Relaxed surfaces of TiCu3O4 (P-1)

Miller indices refer to the conventional cell with roughly a = 5.2 Å, b = 6.1 Å, c = 6.0 Å, alpha = 91.5°, beta = 106.8°, gamma = 86.1°. A slab's termination, or an adsorbate's site, needn't be the most stable one. Unless it was free, the lattice is the bulk crystal's, which may come from another functional.

A (12-1) slab with CO added as an adsorbate (1 C, 36 Cu, 49 O and 12 Ti atoms, net moment 2 μB), relaxed in r2SCAN+U with the first 32 atoms held:
98
Lattice="11.7046 0 0 -5.8234 11.8071 0 0 0 21.5259" pbc="T T F"
O 0.654 2.142 6.32
O 9.376 2.26 6.308
O 3.595 8.043 6.309
O 0.61 8.163 6.297
O 3.641 2.269 6.371
O 6.581 8.172 6.367
O 6.552 2.379 6.55
Cu 9.392 4.048 6.623
O -2.215 8.285 6.552
Cu 0.623 9.948 6.627
Cu 10.894 1.03 6.742
O -2.319 5.869 6.714
Cu 2.129 6.934 6.737
O 0.618 11.769 6.721
Cu 0.647 3.866 6.8
Cu 3.588 9.767 6.792
Cu 2.101 1.086 6.865
Cu 5.042 6.987 6.857
Ti 8.076 1.152 6.957
Ti 5.067 1.333 7.046
O 0.569 5.673 6.994
Ti -0.69 7.059 6.956
Ti 8.006 7.234 7.042
O 3.508 11.573 6.986
Cu 3.55 3.959 7.077
Cu 6.589 4.09 7.123
Cu 6.485 9.861 7.078
Cu -2.174 9.995 7.126
O 6.584 5.861 7.533
O -2.181 11.766 7.536
O 3.547 5.731 7.581
O -5.222 11.631 7.587
O 8.026 1.479 8.849
O 5.143 1.529 8.929
O -3.641 7.443 8.948
O -0.744 7.37 8.85
O 10.891 1.587 9.063
O 2.22 1.552 9.221
O 2.131 7.497 9.157
O 5.143 7.45 9.176
Cu 8.081 3.258 9.32
Cu -0.688 9.152 9.31
Cu 5.104 3.28 9.422
Ti 3.622 6.398 9.412
Cu 6.574 0.319 9.488
Cu 9.483 0.347 9.477
Ti 0.693 0.494 9.47
Cu -2.196 6.229 9.522
Cu 0.704 6.24 9.489
Cu -3.662 9.196 9.488
Cu -0.794 3.314 9.596
Cu 2.19 3.306 9.598
Ti 6.592 6.081 9.595
Cu 5.111 9.203 9.561
Ti 3.647 0.187 9.688
Cu 2.146 9.231 9.662
O 5.068 5.03 9.843
O -0.666 10.877 9.817
O 8.078 4.981 9.861
O -3.707 10.953 9.888
O -0.743 5.074 10.15
O 2.151 5.058 10.089
O 5.078 10.941 10.069
O 2.203 11.009 10.151
O 0.482 0.793 11.417
O 3.952 0.941 11.389
O 6.667 6.743 11.438
O 3.631 6.631 11.491
Cu 0.591 2.523 11.885
Cu 3.839 2.669 11.935
Cu 3.612 8.4 11.893
Ti 2.216 5.269 11.988
Ti -0.795 5.39 12.043
O -2.055 6.778 11.988
Cu 6.63 8.509 11.952
Ti 5.195 11.181 11.971
Ti 2.169 11.303 12.046
O 6.713 0.898 12.053
Cu -2.052 8.587 12.115
Cu 5.18 5.506 12.169
Cu -0.65 11.479 12.224
O 9.538 0.699 12.35
Cu 6.654 2.703 12.251
Cu 8.084 5.537 12.272
O 0.818 6.628 12.285
Cu 9.537 2.516 12.42
Cu 0.784 8.455 12.361
O 0.733 4.212 12.489
O 3.645 10.108 12.454
O -2.08 10.32 12.507
O -2.105 4.307 12.717
O 3.64 4.335 12.673
O 6.62 4.433 12.723
O 0.779 10.243 12.689
O 6.517 10.172 12.708
Cu -3.544 11.23 13.223
C 2.029 0.748 14.373
O 1.908 1.54 15.183

A (12-1) slab with CO added as an adsorbate (1 C, 36 Cu, 49 O and 12 Ti atoms, net moment 0.5 μB), relaxed in r2SCAN+U with the first 32 atoms held:
98
Lattice="11.7046 0 0 -5.8234 11.8071 0 0 0 21.5259" pbc="T T F"
O 0.654 2.142 6.32
O 9.376 2.26 6.308
O 3.595 8.043 6.309
O 0.61 8.163 6.297
O 3.641 2.269 6.371
O 6.581 8.172 6.367
O 6.552 2.379 6.55
Cu 9.392 4.048 6.623
O -2.215 8.285 6.552
Cu 0.623 9.948 6.627
Cu 10.894 1.03 6.742
O -2.319 5.869 6.714
Cu 2.129 6.934 6.737
O 0.618 11.769 6.721
Cu 0.647 3.866 6.8
Cu 3.588 9.767 6.792
Cu 2.101 1.086 6.865
Cu 5.042 6.987 6.857
Ti 8.076 1.152 6.957
Ti 5.067 1.333 7.046
O 0.569 5.673 6.994
Ti -0.69 7.059 6.956
Ti 8.006 7.234 7.042
O 3.508 11.573 6.986
Cu 3.55 3.959 7.077
Cu 6.589 4.09 7.123
Cu 6.485 9.861 7.078
Cu -2.174 9.995 7.126
O 6.584 5.861 7.533
O -2.181 11.766 7.536
O 3.547 5.731 7.581
O -5.222 11.631 7.587
O 8.019 1.478 8.844
O -0.739 7.394 8.849
O -3.638 7.437 8.942
O 5.132 1.531 8.957
O 2.177 1.575 9.128
O 10.889 1.594 9.154
O 2.139 7.502 9.152
O 5.149 7.463 9.182
Cu 8.074 3.254 9.343
Cu -0.676 9.18 9.32
Ti 0.699 0.505 9.423
Cu 5.1 3.285 9.435
Ti 3.628 6.406 9.412
Cu -3.68 9.202 9.399
Cu 9.463 0.348 9.502
Cu -2.19 6.242 9.525
Cu 0.707 6.258 9.494
Cu 6.562 0.349 9.609
Cu 2.166 3.318 9.568
Ti 6.598 6.088 9.603
Cu 5.123 9.22 9.58
Ti 3.68 0.218 9.703
Cu -0.799 3.321 9.673
Cu 2.143 9.229 9.679
O 5.076 5.036 9.849
O -3.695 10.944 9.841
O 8.082 4.988 9.861
O -0.69 10.889 9.877
O 2.152 5.065 10.084
O 5.085 10.97 10.079
O -0.738 5.098 10.162
O 2.202 10.995 10.162
O 3.599 0.932 11.403
O 6.68 6.766 11.446
O 0.696 0.734 11.48
O 3.636 6.63 11.487
O 6.992 1.072 11.849
Cu 0.69 2.503 11.895
Cu 3.617 8.4 11.887
Cu 3.642 2.66 11.959
Ti 2.22 5.272 11.984
O -2.065 6.789 11.995
Cu 6.666 8.537 11.957
Ti 5.146 11.164 11.989
Ti -0.777 5.407 12.054
Cu -3.595 11.408 12.146
Ti 2.125 11.376 12.063
Cu 6.786 2.818 12.167
Cu 5.178 5.52 12.176
Cu 8.094 5.579 12.298
O 0.83 6.635 12.301
Cu -2.211 8.558 12.269
O 9.669 0.716 12.387
Cu 9.637 2.542 12.439
Cu 0.89 8.462 12.425
O 3.675 10.107 12.438
O 0.731 4.212 12.48
O -2.095 4.338 12.738
O 3.636 4.343 12.686
O 6.586 10.228 12.664
O -2.206 10.274 12.664
O 6.636 4.496 12.756
O 0.879 10.251 12.787
Cu -0.768 11.201 13.411
C 5.203 0.637 14.661
O 5.263 1.393 15.509

A (12-1) slab with H2O added as an adsorbate (36 Cu, 2 H, 49 O and 12 Ti atoms), relaxed in r2SCAN+U with the first 32 atoms held:
99
Lattice="11.7046 0 0 -5.8234 11.8071 0 0 0 21.5259" pbc="T T F"
O 0.654 2.142 6.32
O 9.376 2.26 6.308
O 3.595 8.043 6.309
O 0.61 8.163 6.297
O 3.641 2.269 6.371
O 6.581 8.172 6.367
O 6.552 2.379 6.55
Cu 9.392 4.048 6.623
O -2.215 8.285 6.552
Cu 0.623 9.948 6.627
Cu 10.894 1.03 6.742
O -2.319 5.869 6.714
Cu 2.129 6.934 6.737
O 0.618 11.769 6.721
Cu 0.647 3.866 6.8
Cu 3.588 9.767 6.792
Cu 2.101 1.086 6.865
Cu 5.042 6.987 6.857
Ti 8.076 1.152 6.957
Ti 5.067 1.333 7.046
O 0.569 5.673 6.994
Ti -0.69 7.059 6.956
Ti 8.006 7.234 7.042
O 3.508 11.573 6.986
Cu 3.55 3.959 7.077
Cu 6.589 4.09 7.123
Cu 6.485 9.861 7.078
Cu -2.174 9.995 7.126
O 6.584 5.861 7.533
O -2.181 11.766 7.536
O 3.547 5.731 7.581
O -5.222 11.631 7.587
O 5.126 1.512 8.949
O 8.016 1.471 8.851
O -3.639 7.427 8.943
O -0.738 7.371 8.851
O 10.89 1.584 9.146
O 2.205 1.563 9.199
O 5.127 7.443 9.191
O 2.144 7.5 9.162
Cu 8.067 3.251 9.33
Cu -0.688 9.145 9.346
Ti 0.686 0.505 9.42
Cu 5.092 3.262 9.446
Ti 3.601 6.367 9.435
Cu -3.674 9.177 9.443
Cu 6.569 0.318 9.526
Cu 9.464 0.338 9.494
Cu -2.198 6.224 9.511
Cu 0.719 6.25 9.529
Ti 3.65 0.164 9.595
Cu 2.181 3.316 9.644
Ti 6.583 6.087 9.596
Cu 5.114 9.2 9.586
Cu -0.798 3.312 9.658
Cu 2.137 9.224 9.698
O 5.079 5.015 9.843
O -3.704 10.932 9.841
O 8.07 4.979 9.855
O -0.685 10.874 9.866
O -0.75 5.083 10.138
O 5.087 10.955 10.081
O 2.159 5.068 10.161
O 2.193 11.001 10.182
O 3.728 0.814 11.441
O 6.668 6.748 11.442
O 0.68 0.725 11.498
O 3.653 6.632 11.501
Cu 0.672 2.503 11.902
Cu 3.761 2.585 11.916
Cu 3.651 8.404 11.893
Cu 6.658 8.52 11.947
O 6.707 0.909 12.037
Ti -0.802 5.415 12.022
O -2.084 6.793 11.989
Ti 5.149 11.156 11.978
Ti 2.228 5.298 12.125
Cu 5.193 5.488 12.141
Ti 2.138 11.336 12.073
Cu 6.63 2.714 12.237
O 0.748 6.666 12.176
Cu -2.153 8.602 12.205
Cu -3.597 11.387 12.164
O 9.589 0.712 12.313
Cu 8.088 5.541 12.28
Cu 0.759 8.477 12.326
Cu -0.686 11.44 12.287
Cu 9.59 2.536 12.398
O 0.734 4.22 12.48
O 3.661 10.106 12.49
O 3.685 4.27 12.604
O -2.095 4.32 12.727
O 6.628 4.437 12.729
O 6.566 10.211 12.662
O -2.153 10.32 12.712
O 0.835 10.237 12.753
O 2.458 6.046 14.188
H 2.249 6.981 14.308
H 3.317 5.871 14.586

A (12-1) slab with H2O added as an adsorbate (36 Cu, 2 H, 49 O and 12 Ti atoms), relaxed in r2SCAN+U with the first 32 atoms held:
99
Lattice="11.7046 0 0 -5.8234 11.8071 0 0 0 21.5259" pbc="T T F"
O 0.654 2.142 6.32
O 9.376 2.26 6.308
O 3.595 8.043 6.309
O 0.61 8.163 6.297
O 3.641 2.269 6.371
O 6.581 8.172 6.367
O 6.552 2.379 6.55
Cu 9.392 4.048 6.623
O -2.215 8.285 6.552
Cu 0.623 9.948 6.627
Cu 10.894 1.03 6.742
O -2.319 5.869 6.714
Cu 2.129 6.934 6.737
O 0.618 11.769 6.721
Cu 0.647 3.866 6.8
Cu 3.588 9.767 6.792
Cu 2.101 1.086 6.865
Cu 5.042 6.987 6.857
Ti 8.076 1.152 6.957
Ti 5.067 1.333 7.046
O 0.569 5.673 6.994
Ti -0.69 7.059 6.956
Ti 8.006 7.234 7.042
O 3.508 11.573 6.986
Cu 3.55 3.959 7.077
Cu 6.589 4.09 7.123
Cu 6.485 9.861 7.078
Cu -2.174 9.995 7.126
O 6.584 5.861 7.533
O -2.181 11.766 7.536
O 3.547 5.731 7.581
O -5.222 11.631 7.587
O 5.133 1.514 8.949
O 8.014 1.468 8.854
O -3.639 7.419 8.946
O -0.744 7.381 8.851
O 2.199 1.551 9.178
O 10.884 1.591 9.163
O 5.147 7.45 9.182
O 2.141 7.527 9.178
Cu 8.068 3.246 9.339
Cu -0.691 9.158 9.339
Ti 0.672 0.5 9.419
Cu 5.097 3.268 9.441
Ti 3.617 6.409 9.414
Cu -3.675 9.173 9.435
Cu 9.447 0.35 9.545
Cu -2.194 6.226 9.523
Cu 0.708 6.262 9.493
Ti 3.645 0.172 9.592
Cu 6.579 0.32 9.567
Cu 2.171 3.308 9.569
Ti 6.589 6.071 9.601
Cu 5.113 9.205 9.573
Cu -0.803 3.321 9.684
Cu 2.148 9.253 9.734
O 5.065 5.024 9.842
O -3.697 10.927 9.833
O 8.079 4.974 9.867
O -0.693 10.881 9.878
O 2.146 5.061 10.07
O 5.085 10.954 10.07
O -0.742 5.099 10.167
O 2.195 11.022 10.26
O 3.706 0.845 11.437
O 6.664 6.743 11.442
O 0.694 0.707 11.481
O 3.625 6.618 11.494
Cu 0.695 2.479 11.887
Cu 3.711 2.615 11.945
Cu 3.628 8.392 11.902
Cu 6.658 8.516 11.947
O 6.669 0.915 11.993
Ti 2.21 5.24 11.973
O -2.06 6.804 12.021
Ti 5.135 11.14 11.967
Ti -0.798 5.418 12.059
O 9.632 0.739 12.249
Cu 6.601 2.722 12.194
Cu 5.168 5.492 12.163
Cu -2.15 8.61 12.225
Cu -3.607 11.389 12.157
Cu -0.71 11.441 12.241
Ti 2.123 11.358 12.217
Cu 8.082 5.546 12.282
O 0.824 6.598 12.316
Cu 9.623 2.553 12.365
Cu 0.783 8.416 12.387
O 0.724 4.188 12.465
O 3.657 10.101 12.483
O -2.1 4.328 12.746
O 3.629 4.304 12.661
O 6.615 4.435 12.717
O 0.786 10.2 12.693
O 6.565 10.208 12.652
O -2.165 10.333 12.716
O 2.211 11.799 14.419
H 8.17 0.93 14.596
H 1.375 11.55 14.827

A (12-1) slab with H2O added as an adsorbate (36 Cu, 2 H, 49 O and 12 Ti atoms), relaxed in r2SCAN+U with the first 32 atoms held:
99
Lattice="11.7046 0 0 -5.8234 11.8071 0 0 0 21.5259" pbc="T T F"
O 0.654 2.142 6.32
O 9.376 2.26 6.308
O 3.595 8.043 6.309
O 0.61 8.163 6.297
O 3.641 2.269 6.371
O 6.581 8.172 6.367
O 6.552 2.379 6.55
Cu 9.392 4.048 6.623
O -2.215 8.285 6.552
Cu 0.623 9.948 6.627
Cu 10.894 1.03 6.742
O -2.319 5.869 6.714
Cu 2.129 6.934 6.737
O 0.618 11.769 6.721
Cu 0.647 3.866 6.8
Cu 3.588 9.767 6.792
Cu 2.101 1.086 6.865
Cu 5.042 6.987 6.857
Ti 8.076 1.152 6.957
Ti 5.067 1.333 7.046
O 0.569 5.673 6.994
Ti -0.69 7.059 6.956
Ti 8.006 7.234 7.042
O 3.508 11.573 6.986
Cu 3.55 3.959 7.077
Cu 6.589 4.09 7.123
Cu 6.485 9.861 7.078
Cu -2.174 9.995 7.126
O 6.584 5.861 7.533
O -2.181 11.766 7.536
O 3.547 5.731 7.581
O -5.222 11.631 7.587
O 5.128 1.504 8.948
O 8.02 1.468 8.853
O -3.641 7.432 8.941
O -0.729 7.354 8.853
O 10.883 1.573 9.132
O 2.212 1.581 9.208
O 5.099 7.421 9.22
O 2.157 7.485 9.19
Cu 8.061 3.25 9.342
Ti 0.693 0.524 9.423
Ti 3.564 6.281 9.443
Cu -0.68 9.128 9.353
Cu -3.686 9.183 9.436
Cu 6.573 0.314 9.53
Cu 9.469 0.32 9.482
Cu 5.11 3.246 9.468
Cu -2.203 6.217 9.502
Cu 0.732 6.216 9.53
Ti 3.652 0.145 9.571
Cu -0.807 3.298 9.643
Ti 6.567 6.111 9.596
Cu 5.113 9.183 9.611
Cu 2.188 3.331 9.701
Cu 2.142 9.208 9.711
O -3.715 10.938 9.835
O 5.093 4.996 9.879
O 8.056 4.985 9.853
O -0.684 10.863 9.854
O -0.764 5.063 10.122
O 5.105 10.953 10.083
O 2.176 5.079 10.218
O 2.199 10.988 10.176
O 3.727 0.787 11.423
O 6.69 6.777 11.446
O 0.678 0.779 11.502
O 3.673 6.618 11.542
Cu 3.769 2.543 11.886
Cu 0.7 2.581 11.895
Cu 3.691 8.398 11.935
O 6.714 0.926 11.966
Ti -0.829 5.355 12.002
O -2.067 6.782 12.001
Cu 6.672 8.547 11.953
Ti 5.163 11.18 11.974
Cu 5.225 5.527 12.142
O 0.669 6.771 12.097
Ti 2.156 11.345 12.063
Cu 6.647 2.731 12.173
Cu -2.129 8.596 12.21
Cu -3.588 11.4 12.16
O 9.584 0.722 12.313
Cu 8.091 5.563 12.277
Cu 0.711 8.578 12.303
Cu -0.679 11.458 12.279
Cu 9.574 2.536 12.387
Ti 2.131 5.657 12.355
O 0.766 4.314 12.493
O 3.678 10.121 12.467
O 3.727 4.223 12.685
O -2.126 4.311 12.73
O 6.633 4.446 12.707
O 6.581 10.242 12.66
O -2.141 10.319 12.706
O 0.84 10.308 12.812
H 3.8 4.131 13.644
O 2.531 6.067 14.112
H 1.966 6.585 14.689

A (12-1) slab (36 Cu, 48 O and 12 Ti atoms), relaxed in r2SCAN+U with the first 32 atoms held:
96
Lattice="11.7046 0 0 -5.8234 11.8071 0 0 0 21.5259" pbc="T T F"
O 0.654 2.142 6.32
O 9.376 2.26 6.308
O 3.595 8.043 6.309
O 0.61 8.163 6.297
O 3.641 2.269 6.371
O 6.581 8.172 6.367
O 6.552 2.379 6.55
Cu 9.392 4.048 6.623
O -2.215 8.285 6.552
Cu 0.623 9.948 6.627
Cu 10.894 1.03 6.742
O -2.319 5.869 6.714
Cu 2.129 6.934 6.737
O 0.618 11.769 6.721
Cu 0.647 3.866 6.8
Cu 3.588 9.767 6.792
Cu 2.101 1.086 6.865
Cu 5.042 6.987 6.857
Ti 8.076 1.152 6.957
Ti 5.067 1.333 7.046
O 0.569 5.673 6.994
Ti -0.69 7.059 6.956
Ti 8.006 7.234 7.042
O 3.508 11.573 6.986
Cu 3.55 3.959 7.077
Cu 6.589 4.09 7.123
Cu 6.485 9.861 7.078
Cu -2.174 9.995 7.126
O 6.584 5.861 7.533
O -2.181 11.766 7.536
O 3.547 5.731 7.581
O -5.222 11.631 7.587
O 5.127 1.518 8.949
O 8.018 1.472 8.852
O -3.638 7.422 8.945
O -0.746 7.378 8.851
O 2.202 1.548 9.186
O 10.897 1.595 9.163
O 2.133 7.5 9.157
O 5.144 7.452 9.183
Cu 8.07 3.249 9.34
Cu -0.694 9.154 9.338
Ti 0.679 0.494 9.422
Cu 5.097 3.27 9.446
Ti 3.621 6.4 9.418
Cu -3.668 9.173 9.443
Cu 6.569 0.321 9.529
Cu 9.466 0.346 9.504
Cu -2.195 6.226 9.526
Cu 0.702 6.249 9.498
Ti 3.65 0.174 9.607
Cu 2.175 3.303 9.582
Ti 6.591 6.077 9.605
Cu 5.117 9.205 9.587
Cu -0.8 3.322 9.69
Cu 2.142 9.225 9.69
O 5.068 5.025 9.841
O -3.696 10.927 9.843
O 8.078 4.976 9.865
O -0.686 10.88 9.868
O 2.145 5.055 10.078
O 5.085 10.957 10.083
O -0.747 5.099 10.175
O 2.194 11.002 10.178
O 3.725 0.843 11.444
O 6.666 6.746 11.441
O 0.688 0.711 11.493
O 3.628 6.615 11.489
Cu 0.682 2.482 11.899
Cu 3.723 2.614 11.95
Cu 3.622 8.386 11.899
O 6.704 0.901 12.031
Ti 2.207 5.243 11.981
O -2.06 6.805 12.031
Cu 6.663 8.517 11.951
Ti 5.147 11.145 11.986
Ti -0.802 5.419 12.071
Ti 2.138 11.322 12.074
Cu 6.626 2.709 12.224
Cu 5.17 5.488 12.163
Cu -2.139 8.613 12.226
Cu -3.593 11.392 12.167
O 9.593 0.705 12.318
Cu 8.083 5.543 12.284
O 0.829 6.609 12.314
Cu -0.681 11.447 12.287
Cu 9.586 2.526 12.406
Cu 0.824 8.431 12.407
O 0.722 4.192 12.471
O 3.662 10.095 12.475
O -2.102 4.314 12.725
O 3.631 4.305 12.657
O 6.618 4.432 12.709
O 0.839 10.218 12.73
O 6.572 10.207 12.661
O -2.146 10.335 12.713
